Relaxed surfaces of PtZn7Ta16O48 (C2/m)

Miller indices refer to the conventional cell with roughly a = 13.4 Å, b = 13.3 Å, c = 9.2 Å, beta = 89.4°. A slab's termination, or an adsorbate's site, needn't be the most stable one. Unless it was free, the lattice is the bulk crystal's, which may come from another functional.

A (110) slab (96 O, 2 Pt, 32 Ta and 14 Zn atoms), relaxed in r2SCAN with the first 84 atoms held:
144
Lattice="9.2053 0 0 0.0904 9.5085 0 0 0 33.6995" pbc="T T F"
O 6.385 1.484 11.936
O 0.152 1.594 11.907
O 0.181 6.361 11.864
O 3.162 6.269 11.963
O 6.405 6.262 11.956
O 3.145 1.621 12.109
O 7.728 3.862 12.377
O 7.8 8.64 12.373
O 1.861 8.663 12.389
O 4.797 8.751 12.441
O 1.766 3.961 12.475
O 4.771 3.965 12.479
Ta 3.192 0.123 13.337
Ta 6.313 4.832 13.339
Zn 0.136 0.111 13.372
Ta 6.285 0.098 13.407
Zn 0.181 4.865 13.372
Ta 3.254 4.898 13.405
O 4.77 0.979 14.303
O 4.796 5.765 14.265
O 7.801 5.769 14.269
O 1.767 1.09 14.37
O 7.706 1.066 14.354
O 1.839 5.868 14.367
O 6.422 8.108 14.634
O 3.162 3.467 14.787
O 6.405 3.46 14.78
O 0.209 8.136 14.837
O 3.182 8.245 14.807
O 0.181 3.369 14.879
Ta 1.746 2.494 15.731
Ta 7.893 7.17 15.66
Zn 4.784 2.486 15.769
Ta 7.821 2.524 15.761
Ta 1.79 7.271 15.76
Zn 4.839 7.291 15.78
O 6.422 6.152 16.605
O 0.209 6.355 16.632
O 3.142 1.527 16.711
O 0.181 1.584 16.678
O 6.425 1.552 16.735
O 3.182 6.326 16.741
O 7.46 8.479 16.958
O 1.861 3.912 17.178
O 7.8 3.896 17.154
O 1.817 8.709 17.187
O 4.827 8.766 17.243
O 4.797 3.964 17.265
Pt 0.181 0.147 18.126
Ta 6.342 0.109 18.087
Zn 0.226 4.902 18.126
Ta 3.283 4.866 18.139
Ta 6.375 4.937 18.113
Ta 3.225 0.186 18.164
O 4.83 1.037 19.009
O 4.861 5.84 18.987
O 7.84 1.094 19.065
O 1.857 5.908 19.098
O 7.796 5.892 19.074
O 2.198 1.324 19.294
O 6.475 3.477 19.511
O 3.232 8.251 19.517
O 6.516 8.276 19.541
O 0.243 3.448 19.62
O 3.235 3.651 19.647
O 0.271 8.219 19.574
Zn 4.818 2.512 20.472
Ta 7.868 2.532 20.492
Ta 1.836 7.279 20.491
Zn 4.874 7.318 20.483
Ta 7.912 7.309 20.521
Ta 1.764 2.633 20.592
O 6.475 1.558 21.445
O 0.243 1.667 21.415
O 0.271 6.434 21.373
O 3.253 6.343 21.472
O 6.495 6.336 21.465
O 3.235 1.695 21.618
O 7.818 3.935 21.885
O 1.951 8.737 21.898
O 7.891 8.713 21.882
O 4.887 8.824 21.949
O 1.856 4.034 21.983
O 4.862 4.039 21.987
O 1.797 0.037 7.461
O 7.835 9.506 7.457
O 7.653 4.019 7.647
O 4.83 8.972 7.645
O 1.912 4.01 7.668
O 4.777 4.244 7.692
Zn 0.175 3.361 7.907
Pt 0.164 0.765 8.409
Ta 6.284 0.108 8.605
Ta 3.215 0.114 8.652
Ta 3.22 4.744 8.729
Ta 6.355 4.749 8.724
O 4.75 1.282 9.343
O 7.692 1.369 9.441
O 4.781 5.946 9.44
O 1.826 1.362 9.534
O 2.029 6.093 9.472
O 7.538 6.087 9.478
O 3.155 8.376 10.009
O 6.482 8.402 9.984
O 6.349 3.525 10.134
O 0.2 8.14 10.125
O 0.173 3.412 10.176
O 3.182 3.543 10.175
Ta 1.699 7.242 10.934
Ta 7.882 7.247 10.95
Zn 4.759 2.426 11.037
Zn 4.788 7.114 11.017
Ta 7.821 2.467 11.054
Ta 1.668 2.582 11.088
Zn 0.214 0.121 22.844
Ta 3.266 0.185 22.859
Ta 6.336 0.156 22.882
Zn 0.256 4.89 22.899
Ta 3.351 4.93 22.914
Ta 6.402 4.896 22.863
O 7.814 1.292 23.731
O 7.905 6.032 23.713
O 4.854 1.062 23.818
O 1.799 1.309 23.762
O 4.89 5.848 23.802
O 1.901 6.093 23.752
O 3.04 3.824 24.409
O 6.677 3.828 24.392
O 0.291 8.463 24.446
O 6.733 8.543 24.36
O 3.085 8.627 24.423
O 0.237 3.717 24.502
Ta 7.899 2.486 25.147
Ta 7.983 7.235 25.126
Ta 1.773 2.504 25.165
Ta 1.861 7.297 25.156
Zn 4.829 1.727 25.758
Zn 4.914 6.503 25.767
O 0.228 1.911 26.171
O 0.313 6.712 26.172
O 3.096 1.914 26.315
O 6.57 1.92 26.295
O 3.176 6.677 26.3
O 6.658 6.668 26.284

A (110) slab (96 O, 2 Pt, 32 Ta and 14 Zn atoms), relaxed in r2SCAN with the first 84 atoms held:
144
Lattice="9.2053 0 0 0.0904 9.5085 0 0 0 33.6525" pbc="T T F"
O 4.83 1.037 11.824
O 4.861 5.84 11.803
O 7.84 1.094 11.881
O 1.857 5.908 11.913
O 7.796 5.892 11.89
O 2.198 1.324 12.109
O 6.475 3.477 12.326
O 3.232 8.251 12.332
O 0.243 3.448 12.436
O 0.271 8.219 12.389
O 6.516 8.276 12.357
O 3.235 3.651 12.462
Zn 4.818 2.512 13.288
Ta 7.868 2.532 13.308
Ta 1.836 7.279 13.307
Zn 4.874 7.318 13.298
Ta 7.912 7.309 13.337
Ta 1.764 2.633 13.408
O 0.243 1.667 14.231
O 0.271 6.434 14.188
O 6.475 1.558 14.26
O 3.253 6.343 14.287
O 6.495 6.336 14.28
O 3.235 1.695 14.433
O 7.818 3.935 14.7
O 1.951 8.737 14.713
O 7.891 8.713 14.697
O 1.856 4.034 14.799
O 4.862 4.039 14.803
O 4.887 8.824 14.765
Zn 0.226 0.184 15.696
Ta 3.283 0.197 15.66
Ta 6.375 0.172 15.731
Zn 0.271 4.939 15.696
Ta 6.404 4.905 15.663
Ta 3.344 4.972 15.729
O 4.861 1.053 16.627
O 4.886 5.838 16.589
O 7.892 5.843 16.593
O 7.796 1.14 16.678
O 1.857 1.164 16.694
O 1.93 5.942 16.691
O 6.513 8.182 16.958
O 3.253 3.541 17.111
O 6.495 3.534 17.104
O 3.273 8.319 17.131
O 0.271 3.443 17.203
O 0.3 8.21 17.161
Ta 7.983 7.244 17.983
Ta 1.836 2.568 18.055
Zn 4.874 2.56 18.093
Ta 7.912 2.598 18.085
Ta 1.88 7.345 18.084
Zn 4.93 7.365 18.104
O 6.513 6.226 18.929
O 3.232 1.601 19.034
O 0.271 1.658 19.002
O 0.3 6.429 18.956
O 6.516 1.626 19.059
O 3.273 6.4 19.065
O 7.55 8.553 19.282
O 1.951 3.986 19.502
O 7.891 3.969 19.478
O 1.908 8.783 19.511
O 4.887 4.037 19.589
O 4.918 8.84 19.567
Pt 0.271 0.221 20.45
Ta 6.433 0.182 20.411
Zn 0.317 4.975 20.45
Ta 6.465 5.011 20.437
Ta 3.315 0.26 20.488
Ta 3.373 4.94 20.462
O 4.921 1.111 21.333
O 4.951 5.913 21.311
O 7.931 1.168 21.389
O 1.947 5.981 21.422
O 7.887 5.965 21.398
O 2.288 1.398 21.618
O 6.566 3.551 21.835
O 3.323 8.325 21.84
O 0.333 3.522 21.944
O 0.362 8.293 21.897
O 6.606 8.35 21.865
O 3.325 3.725 21.97
O 6.374 7.615 7.315
O 6.571 3.25 7.541
O 2.98 7.899 7.549
O 0.234 3.051 7.645
O 3.1 3.255 7.578
O 0.127 7.865 7.624
Zn 4.844 3.467 8.097
Zn 4.741 8.005 8.111
Ta 7.74 7.113 8.453
Ta 1.793 2.595 8.693
Ta 7.87 2.595 8.679
Ta 1.652 7.346 8.701
O 6.591 5.745 9.273
O 0.179 6.056 9.297
O 2.946 1.228 9.406
O 6.661 1.25 9.388
O 0.196 1.386 9.408
O 2.954 6.067 9.475
O 7.403 8.233 9.828
O 4.83 8.786 9.996
O 7.866 3.733 10.133
O 1.841 3.774 10.122
O 4.797 3.958 10.076
O 1.758 8.591 10.109
Pt 0.133 0.118 10.94
Ta 6.369 0.097 10.861
Ta 6.389 4.919 10.948
Ta 3.255 0.212 10.987
Ta 3.316 4.923 10.958
Zn 0.241 4.96 10.955
Ta 7.994 2.638 22.807
Zn 4.924 2.659 22.808
Ta 1.915 7.385 22.82
Zn 4.963 7.44 22.778
Ta 8.021 7.379 22.824
Ta 1.871 2.712 22.936
O 6.535 1.488 23.664
O 3.382 6.275 23.676
O 6.564 6.251 23.667
O 0.361 6.492 23.718
O 0.347 1.735 23.763
O 3.358 1.608 23.864
O 7.735 3.72 24.324
O 2.203 8.525 24.31
O 4.968 3.881 24.421
O 7.766 8.452 24.356
O 4.988 8.616 24.375
O 2.149 3.803 24.474
Ta 3.373 0.287 25.144
Ta 6.453 0.29 25.084
Ta 3.444 5.113 25.121
Ta 6.516 5.058 25.086
Zn 0.332 1.04 25.707
Zn 0.401 5.878 25.728
O 5.003 5.652 26.135
O 4.94 0.79 26.171
O 7.787 0.887 26.213
O 7.866 5.642 26.212
O 2.15 5.81 26.249
O 2.043 0.819 26.316

A (100) slab (96 O, 2 Pt, 32 Ta and 14 Zn atoms), relaxed in r2SCAN with the first 60 atoms held:
144
Lattice="9.2053 0 0 0 13.3949 0 0 0 28.0808" pbc="T T F"
Zn 0.09 0 12.223
Ta 6.223 0 12.176
O 3.072 1.989 12.228
O 6.314 1.989 12.218
O 0.09 2.124 12.223
Ta 1.656 3.345 12.202
Ta 7.731 3.345 12.245
Zn 4.693 3.378 12.223
O 0.09 4.658 12.223
O 3.051 4.721 12.206
O 6.335 4.721 12.241
Pt 0.09 6.697 12.223
Ta 6.252 6.697 12.169
O 0.09 8.737 12.223
O 3.051 8.674 12.206
O 6.335 8.674 12.241
Zn 4.693 10.017 12.223
Ta 1.656 10.05 12.202
Ta 7.731 10.05 12.245
O 0.09 11.271 12.223
O 3.072 11.406 12.228
O 6.314 11.406 12.218
Ta 3.163 0 12.27
Ta 3.134 6.697 12.278
O 4.705 0 13.491
O 7.711 0 13.497
O 4.74 6.697 13.477
O 1.749 0 13.636
O 7.75 6.697 13.557
O 2.107 6.697 13.881
O 1.771 3.373 14.228
O 7.71 3.368 14.2
O 1.771 10.022 14.228
O 7.71 10.027 14.2
O 4.706 3.398 14.326
O 4.706 9.997 14.326
O 6.332 1.388 15.415
O 6.332 12.007 15.415
Ta 7.803 0 15.471
Ta 1.699 0 15.614
Zn 4.749 0 15.642
O 0.119 1.264 15.577
O 3.092 1.362 15.634
Zn 0.136 3.349 15.598
Ta 6.285 3.315 15.614
Ta 3.192 3.382 15.582
O 6.385 5.335 15.562
O 0.152 5.433 15.619
Zn 4.728 6.697 15.554
Ta 7.777 6.697 15.583
O 0.152 7.962 15.619
O 6.385 8.06 15.562
Zn 0.136 10.046 15.598
Ta 3.192 10.012 15.582
Ta 6.285 10.08 15.614
O 3.092 12.033 15.634
O 0.119 12.131 15.577
Ta 1.674 6.697 15.725
O 3.145 5.309 15.781
O 3.145 8.086 15.781
O 1.812 3.334 7.433
O 7.533 3.303 7.435
O 1.812 10.061 7.433
O 7.533 10.092 7.435
O 4.653 3.278 7.624
O 4.653 10.117 7.624
Zn 0.069 3.357 7.952
Zn 0.069 10.037 7.952
O 6.226 5.393 8.464
O 6.226 8.002 8.464
O 0.071 1.223 8.628
O 0.034 5.473 8.557
O 0.034 7.922 8.557
O 0.071 12.172 8.628
O 3.011 1.28 8.722
O 6.308 1.274 8.692
Ta 6.239 3.344 8.744
Ta 3.11 3.361 8.732
O 2.966 5.422 8.698
O 2.966 7.973 8.698
Ta 3.11 10.034 8.732
Ta 6.239 10.05 8.744
O 3.011 12.115 8.722
O 6.308 12.121 8.692
Ta 7.602 6.697 8.752
Zn 4.66 0 8.939
Ta 1.613 0 9.027
Ta 7.729 0 8.964
Ta 1.531 6.697 8.993
Zn 4.613 6.697 8.966
O 4.673 3.39 10.148
O 4.673 10.005 10.148
O 1.821 3.331 10.306
O 7.497 3.379 10.294
O 7.497 10.016 10.294
O 1.821 10.064 10.306
O 7.347 6.697 10.528
O 7.721 0 10.816
O 1.637 0 10.885
O 4.678 0 10.948
O 1.605 6.697 10.867
O 4.663 6.697 10.964
O 4.772 3.292 16.871
O 4.772 10.103 16.871
O 7.764 3.327 16.985
O 1.705 3.368 17.004
O 1.705 10.027 17.004
O 7.764 10.068 16.985
O 7.395 0 17.298
O 7.617 6.697 17.5
O 1.86 0 17.625
O 1.903 6.697 17.643
O 4.788 0 17.675
O 4.789 6.697 17.701
Ta 7.793 3.279 18.848
Ta 7.793 10.116 18.848
Pt 0.264 0 18.886
Zn 4.746 3.34 18.86
Ta 1.718 3.374 18.852
Ta 1.718 10.021 18.852
Zn 4.746 10.054 18.86
Ta 6.216 0 19.009
O 0.181 2.021 18.982
O 0.181 11.374 18.982
O 3.169 4.623 19.124
O 6.465 4.634 19.102
Ta 3.263 6.697 19.103
Ta 6.379 6.697 19.053
O 3.169 8.772 19.124
O 6.465 8.761 19.102
O 3.03 2.057 19.239
O 6.336 2.079 19.169
O 3.03 11.338 19.239
O 6.336 11.316 19.169
Ta 3.065 0 19.428
O 0.138 4.408 19.419
O 0.138 8.987 19.419
O 7.842 0 19.966
Zn 0.217 6.697 20.212
O 4.831 6.697 20.213
O 4.812 0 20.277
O 7.658 6.697 20.394
O 1.98 6.697 20.452
O 2.195 0 20.93

A (010) slab (96 O, 2 Pt, 32 Ta and 14 Zn atoms), relaxed in r2SCAN with the first 60 atoms held:
144
Lattice="9.2053 0 0 0.1809 13.4991 0 0 0 27.7067" pbc="T T F"
Zn 0 0 12.171
Ta 3.073 0.047 12.171
O 4.615 1.268 12.171
O 7.621 1.274 12.171
O 1.658 1.413 12.171
Ta 7.712 3.248 12.171
Ta 1.609 3.39 12.171
Zn 4.658 3.418 12.171
O 7.279 5.092 12.171
O 1.636 5.416 12.171
O 4.646 5.496 12.171
Pt 0.09 6.75 12.171
Ta 6.252 6.695 12.171
Ta 3.134 6.804 12.171
O 4.74 8.003 12.171
O 7.75 8.083 12.171
O 2.107 8.407 12.171
Zn 4.728 10.081 12.171
Ta 7.777 10.109 12.171
Ta 1.674 10.251 12.171
O 7.728 12.086 12.171
O 1.766 12.226 12.171
O 4.771 12.231 12.171
Ta 6.313 13.452 12.171
O 9.234 3.354 13.435
O 0.152 10.145 13.435
O 3.001 3.411 13.533
O 6.385 10.088 13.533
O 6.242 3.192 13.559
O 3.145 10.308 13.559
O 3.051 6.732 14.147
O 6.335 6.767 14.147
O 2.982 0.005 14.16
O 0.09 6.75 14.21
O 6.405 13.494 14.16
O 0 0 14.295
Zn 4.603 0 15.548
Ta 7.64 0.021 15.516
O 1.68 2.004 15.544
O 7.62 1.976 15.539
Zn 0.045 3.375 15.52
Ta 6.194 3.391 15.486
O 4.68 4.647 15.47
O 7.616 4.745 15.495
O 1.676 4.773 15.501
Ta 1.656 6.728 15.524
Zn 4.693 6.75 15.491
Ta 7.731 6.771 15.524
O 7.71 8.726 15.501
O 1.771 8.754 15.495
O 4.706 8.852 15.47
Zn 0.136 10.124 15.52
Ta 3.192 10.108 15.486
O 1.767 11.523 15.539
O 7.706 11.495 15.544
Ta 1.746 13.478 15.516
O 4.616 2.103 15.569
Ta 3.102 3.359 15.553
Ta 6.285 10.14 15.553
O 4.77 11.397 15.569
O 2.84 0.017 7.369
O 6.546 13.482 7.369
O 6.353 6.727 7.46
O 3.033 6.772 7.46
O 0 0 7.585
O 0.09 6.75 7.625
Zn 4.603 0 7.669
O 4.618 2.225 8.399
Zn 4.693 6.75 8.388
O 4.768 11.274 8.399
O 7.585 2.055 8.618
O 1.723 4.694 8.605
O 7.663 8.805 8.605
O 1.801 11.444 8.618
Ta 1.565 0.027 8.709
O 1.668 2.108 8.654
O 4.657 4.649 8.738
O 7.607 4.641 8.664
Ta 7.691 6.709 8.68
Ta 1.695 6.79 8.68
O 4.729 8.85 8.738
O 1.779 8.858 8.664
O 7.718 11.391 8.654
Ta 7.821 13.472 8.709
Ta 6.186 3.331 8.931
Ta 3.091 3.409 8.925
Zn 9.24 3.358 8.912
Zn 0.146 10.142 8.912
Ta 6.295 10.09 8.925
Ta 3.201 10.169 8.931
O 0 0 10.09
O 2.84 0.016 10.244
O 0.09 6.75 10.156
O 2.944 6.727 10.241
O 6.442 6.772 10.241
O 6.546 13.483 10.244
O 6.176 3.187 10.761
O 3.07 3.387 10.784
O 6.316 10.112 10.784
O 3.21 10.312 10.761
O 9.241 3.369 10.905
O 0.145 10.13 10.905
O 0 0 16.698
O 0.09 6.75 16.763
O 3.14 6.724 16.901
O 6.246 6.775 16.901
O 6.161 0.011 16.958
O 3.225 13.488 16.958
O 6.418 3.34 17.451
O 2.878 3.421 17.459
O 6.509 10.078 17.459
O 2.968 10.159 17.451
O 0.048 3.393 17.598
O 9.339 10.106 17.598
Ta 6.157 0.026 18.8
Zn 0.09 6.75 18.773
Ta 3.153 6.702 18.757
Ta 6.233 6.797 18.757
Ta 3.229 13.473 18.8
Ta 1.573 3.39 19.01
Ta 7.658 3.42 18.971
O 7.603 5.461 19.039
O 1.783 8.038 19.039
Ta 1.729 10.079 18.971
Ta 7.813 10.109 19.01
O 1.693 5.477 19.058
O 4.699 5.529 19.124
O 4.687 7.971 19.124
O 7.693 8.022 19.058
Pt 0 0 19.234
O 4.603 1.219 19.168
O 1.65 1.286 19.17
O 7.58 1.286 19.172
O 1.807 12.214 19.172
O 7.736 12.213 19.17
O 4.783 12.28 19.168
Zn 4.641 3.332 19.808
Zn 4.745 10.168 19.808
O 9.233 3.414 20.116
O 0.153 10.085 20.116
O 2.898 3.399 20.289
O 6.383 3.385 20.298
O 3.003 10.115 20.298
O 6.488 10.1 20.289
